Relaxed structures: P-3m1 Ta2C(01-11) on Fm-3m TiN(100)

3 cells of Ta2C(01-11) on 6 of TiN(100), with [11-2-3] along [011]; the film is strained by +4.2% and −1.4% in the plane and −0.8% along its normal. The learned potential PET-MAD placed the film on the substrate, for up to three pairs of terminations. DFT then relaxed up to 6 Å on each side of the interface, with the rest of the substrate held and the rest of the film rigid, and the same atoms of each slab alone.

The interface (15 C, 36 N, 30 Ta and 36 Ti atoms), relaxed in r2SCAN+rVV10:
117
Lattice="-5.9858 0 0 -2.9929 -8.9787 0 0 0 35.84" pbc="T T F"
N -5.984 -5.986 6.75
N -2.991 -5.986 6.75
N -5.984 -2.993 6.75
N -2.991 -2.993 6.75
N -5.984 0 6.75
N -2.991 0 6.75
Ti -7.482 -7.485 6.933
Ti -4.489 -7.485 6.933
Ti -7.482 -4.492 6.933
Ti -4.489 -4.492 6.933
Ti -4.489 -1.499 6.933
Ti -1.496 -1.499 6.933
N -7.482 -7.484 8.914
N -4.49 -7.484 8.914
Ti -5.988 -5.988 8.934
Ti -2.995 -5.988 8.934
N -4.49 -4.491 8.914
N -1.497 -4.491 8.914
Ti -5.988 -2.995 8.934
Ti -2.995 -2.995 8.934
N -4.49 -1.498 8.914
N -1.497 -1.498 8.914
Ti -2.995 -0.002 8.934
Ti -0.002 -0.002 8.934
Ti -7.485 -7.482 11.014
Ti -4.492 -7.482 11.014
N -5.986 -5.987 11.043
N -2.993 -5.987 11.043
Ti -4.492 -4.49 11.014
Ti -1.499 -4.49 11.014
N -5.986 -2.994 11.043
N -2.993 -2.994 11.043
Ti -4.492 -1.497 11.014
Ti -1.499 -1.497 11.014
N -2.993 -0.001 11.043
N -0.001 -0.001 11.043
N -7.473 -7.484 13.132
N -4.486 -7.487 13.123
N -4.492 -4.491 13.122
N -1.499 -4.489 13.131
Ti -2.998 -2.985 13.138
N -4.482 -1.499 13.13
N -1.494 -1.502 13.137
Ti -2.983 -0.003 13.13
Ti -5.983 -5.987 13.151
Ti -2.994 -5.992 13.158
Ti -5.986 -2.991 13.15
Ti -5.976 -0.014 13.158
Ti -4.465 -7.502 15.235
N -2.986 -5.995 15.235
Ti -4.513 -4.467 15.214
Ti -4.448 -1.502 15.234
N -5.958 -0.007 15.224
Ti -7.433 -7.506 15.259
N -5.989 -5.995 15.263
Ti -1.528 -4.493 15.257
N -5.995 -2.993 15.254
N -2.996 -2.997 15.283
Ti -1.498 -1.508 15.26
N -2.961 -0.008 15.284
Ti -3.063 -5.998 17.245
Ti -5.851 -0.104 17.244
Ti -6.009 -5.93 17.328
Ti -6.037 -3.066 17.319
N -7.425 -7.504 17.404
N -4.36 -7.518 17.358
N -4.565 -4.458 17.364
N -1.584 -4.531 17.367
N -1.454 -1.54 17.392
N -4.413 -1.444 17.415
Ti -5.837 -8.889 17.517
Ti -3.083 -2.983 17.457
Ta -1.305 -1.758 19.545
Ta -3.423 -7.81 19.589
Ta -2.096 -4.788 19.566
C -5.383 -8.887 19.668
C -4.165 -5.899 19.708
C -3.158 -2.944 19.664
Ta -4.277 -1.095 19.784
Ta -5.077 -4.044 19.854
Ta -6.286 -6.989 19.955
Ta -5.079 -8.972 21.866
Ta -4.038 -5.979 21.892
Ta -3.033 -2.968 21.863
C -4.994 -4.027 22.031
C -4.036 -1.047 22.016
C -6.015 -7.018 22.059
Ta -7.997 -8.09 22.218
Ta -6.959 -5.061 22.223
Ta -5.973 -2.092 22.201
Ta -5.796 -7.083 24.206
Ta -4.798 -4.09 24.206
Ta -3.8 -1.097 24.206
C -7.768 -8.144 24.38
C -6.771 -5.152 24.38
C -5.773 -2.159 24.38
Ta -2.755 -6.214 24.556
Ta -1.757 -3.221 24.556
Ta -0.759 -0.228 24.556
Ta -7.576 -8.243 26.563
Ta -6.578 -5.25 26.563
Ta -5.581 -2.257 26.563
C -2.547 -6.272 26.733
C -1.55 -3.279 26.733
C -0.552 -0.286 26.733
Ta -4.494 -7.3 26.827
Ta -3.496 -4.307 26.827
Ta -2.499 -1.314 26.827
Ta -2.466 -6.293 28.841
Ta -1.468 -3.3 28.841
Ta -0.47 -0.307 28.841
Ta -6.231 -8.346 29.073
C -4.357 -7.311 29.14
Ta -5.234 -5.353 29.073
C -3.36 -4.318 29.14
Ta -4.236 -2.36 29.073
C -2.362 -1.325 29.14

The strained slab of P-3m1 Ta2C(01-11) alone (15 C and 30 Ta atoms), relaxed in r2SCAN+rVV10:
45
Lattice="-5.9858 0 0 -2.9929 -8.9787 0 0 0 23.04" pbc="T T F"
C -4.188 -6.02 6.712
C -3.191 -3.027 6.712
C -2.193 -0.035 6.712
Ta -3.28 -7.967 6.812
Ta -2.283 -4.974 6.812
Ta -1.285 -1.981 6.812
Ta -6.076 -7.063 7.045
Ta -5.079 -4.07 7.045
Ta -4.081 -1.077 7.045
Ta -3.988 -6.036 9.035
Ta -2.99 -3.043 9.035
Ta -1.993 -0.05 9.035
C -5.956 -7.088 9.179
C -4.959 -4.096 9.179
C -3.961 -1.103 9.179
Ta -7.925 -8.127 9.355
Ta -6.928 -5.134 9.355
Ta -5.93 -2.141 9.355
Ta -5.737 -7.138 11.346
Ta -4.739 -4.146 11.346
Ta -3.741 -1.153 11.346
C -7.709 -8.2 11.52
C -6.711 -5.207 11.52
C -5.714 -2.214 11.52
Ta -2.695 -6.27 11.696
Ta -1.698 -3.277 11.696
Ta -0.7 -0.284 11.696
Ta -7.517 -8.298 13.703
Ta -6.519 -5.305 13.703
Ta -5.522 -2.312 13.703
C -2.488 -6.327 13.872
C -1.49 -3.334 13.872
C -0.493 -0.342 13.872
Ta -4.435 -7.356 13.966
Ta -3.437 -4.363 13.966
Ta -2.44 -1.37 13.966
Ta -2.406 -6.348 15.98
Ta -1.409 -3.355 15.98
Ta -0.411 -0.362 15.98
Ta -6.172 -8.402 16.212
Ta -5.174 -5.409 16.212
Ta -4.177 -2.416 16.212
C -4.298 -7.366 16.279
C -3.3 -4.373 16.279
C -2.303 -1.38 16.279
